Relaxed structures from a DFT study of perovskite SrTiO3 with 1 Al for Ti and 1 Nb for Ti in 4 formula units; lowest arrangement found, stress-free

They can include metastable forms, forms that only their symmetry keeps from distorting, and reference structures, such as a clean host or a free molecule. Many lattices were held, and may come from another functional. Learned potentials proposed many of the starting structures, and made any amorphous part.

A crystal, started in the perovskite structure (AlNbSr4Ti2O12), loosely relaxed in PBEsol with the lattice free:
{"group": "P4/m", "cell": {"a": 5.48, "c": 7.837}, "sites": [["Al", "1c", 0.5, 0.5, 0], ["Nb", "1a", 0, 0, 0], ["O", "2g", 0, 0, 0.2517], ["O", "2h", 0.5, 0.5, 0.2501], ["O", "4j", 0.2359, 0.7286, 0], ["O", "4k", 0.2231, 0.2734, 0.5], ["Sr", "4i", 0, 0.5, 0.2518], ["Ti", "1b", 0, 0, 0.5], ["Ti", "1d", 0.5, 0.5, 0.5]]}

A crystal, started in the perovskite structure (AlNbSr4Ti2O12), loosely relaxed in PBEsol with the lattice free:
{"group": "P4/m", "cell": {"a": 5.464, "c": 7.869}, "sites": [["Al", "1b", 0, 0, 0.5], ["Nb", "1c", 0.5, 0.5, 0], ["O", "2g", 0, 0, 0.2474], ["O", "2h", 0.5, 0.5, 0.25], ["O", "4j", 0.2008, 0.7008, 0], ["O", "4k", 0.2433, 0.2536, 0.5], ["Sr", "4i", 0, 0.5, 0.2684], ["Ti", "1a", 0, 0, 0], ["Ti", "1d", 0.5, 0.5, 0.5]]}

A crystal, started in the perovskite structure (AlNbSr4Ti2O12), relaxed in PBEsol with the lattice free:
{"group": "P4/m", "cell": {"a": 5.471, "c": 7.83}, "sites": [["Al", "1c", 0.5, 0.5, 0], ["Nb", "1d", 0.5, 0.5, 0.5], ["O", "2g", 0, 0, 0.2533], ["O", "2h", 0.5, 0.5, 0.2479], ["O", "4j", 0.247, 0.2572, 0], ["O", "4k", 0.201, 0.7036, 0.5], ["Sr", "4i", 0, 0.5, 0.2313], ["Ti", "1a", 0, 0, 0], ["Ti", "1b", 0, 0, 0.5]]}

A crystal, started in the perovskite structure (AlNbSr4Ti2O12), relaxed in r2SCAN+rVV10 with the lattice free:
{"group": "P4/m", "cell": {"a": 5.479, "c": 7.833}, "sites": [["Al", "1c", 0.5, 0.5, 0], ["Nb", "1d", 0.5, 0.5, 0.5], ["O", "2g", 0, 0, 0.2531], ["O", "2h", 0.5, 0.5, 0.2476], ["O", "4j", 0.2484, 0.2565, 0], ["O", "4k", 0.2034, 0.7062, 0.5], ["Sr", "4i", 0, 0.5, 0.2314], ["Ti", "1a", 0, 0, 0], ["Ti", "1b", 0, 0, 0.5]]}

A crystal, started in the perovskite structure (AlNbSr4Ti2O12), relaxed in LDA with the lattice free:
{"group": "P4/m", "cell": {"a": 5.418, "c": 7.769}, "sites": [["Al", "1c", 0.5, 0.5, 0], ["Nb", "1d", 0.5, 0.5, 0.5], ["O", "2g", 0, 0, 0.2531], ["O", "2h", 0.5, 0.5, 0.2473], ["O", "4j", 0.2468, 0.2577, 0], ["O", "4k", 0.1971, 0.7004, 0.5], ["Sr", "4i", 0, 0.5, 0.2308], ["Ti", "1a", 0, 0, 0], ["Ti", "1b", 0, 0, 0.5]]}
